Relaxed structures: Fm-3m LiI(100) on F-43m ScAuSn(100)

5 cells of LiI(100) on 4 of ScAuSn(100), with [031] along [01-1]; the film is strained by −3.4% and −3.4% in the plane and +2.6% along its normal. The learned potential PET-MAD placed the film on the substrate, for up to three pairs of terminations. DFT then relaxed up to 6 Å on each side of the interface, with the rest of the substrate held and the rest of the film rigid, and the same atoms of each slab alone.

The strained slab of Fm-3m LiI(100) alone (35 I and 35 Li atoms), relaxed in r2SCAN+rVV10:
70
Lattice="0 9.1215 0 -9.1215 0 0 0 0 32" pbc="T T F"
I -3.998 0.446 6.797
I -0.349 2.27 6.803
I -5.822 4.095 6.798
I -2.175 5.918 6.801
I -7.647 7.743 6.797
Li -6.739 1.362 7.138
Li -3.085 3.186 7.14
Li -8.563 5.008 7.139
Li -4.91 6.832 7.139
Li -1.263 8.655 7.139
Li -4 0.449 9.727
Li -5.825 4.097 9.734
Li -7.648 7.746 9.734
Li -0.351 2.271 9.758
Li -2.175 5.92 9.754
I -6.737 1.357 9.951
I -3.09 3.182 9.951
I -8.56 5.006 9.952
I -4.913 6.831 9.95
I -1.265 8.655 9.951
I -4.004 0.448 12.947
Li -6.741 1.36 12.947
I -0.355 2.272 12.947
Li -3.092 3.184 12.947
I -5.828 4.096 12.947
Li -8.565 5.008 12.947
I -2.18 5.921 12.947
Li -4.916 6.833 12.947
I -7.653 7.745 12.947
Li -1.268 8.657 12.947
Li -4.004 0.448 16.011
I -6.741 1.36 16.011
Li -0.355 2.272 16.011
I -3.092 3.184 16.011
Li -5.828 4.096 16.011
I -8.565 5.008 16.011
Li -2.18 5.921 16.011
I -4.916 6.833 16.011
Li -7.653 7.745 16.011
I -1.268 8.657 16.011
I -4.004 0.448 19.075
Li -6.741 1.36 19.075
I -0.355 2.272 19.075
Li -3.092 3.184 19.075
I -5.828 4.096 19.075
Li -8.565 5.008 19.075
I -2.18 5.921 19.075
Li -4.916 6.833 19.075
I -7.653 7.745 19.075
Li -1.268 8.657 19.075
I -6.735 1.359 22.061
I -3.087 3.183 22.061
I -8.559 5.007 22.061
I -4.911 6.832 22.061
I -1.262 8.656 22.061
Li -3.998 0.449 22.272
Li -0.35 2.273 22.272
Li -5.823 4.098 22.272
Li -2.174 5.922 22.272
Li -7.647 7.746 22.272
Li -6.737 1.359 24.875
Li -3.089 3.184 24.875
Li -8.562 5.008 24.875
Li -4.913 6.832 24.875
Li -1.264 8.657 24.875
I -4 0.445 25.203
I -0.352 2.269 25.203
I -5.825 4.094 25.203
I -2.176 5.918 25.203
I -7.649 7.742 25.203
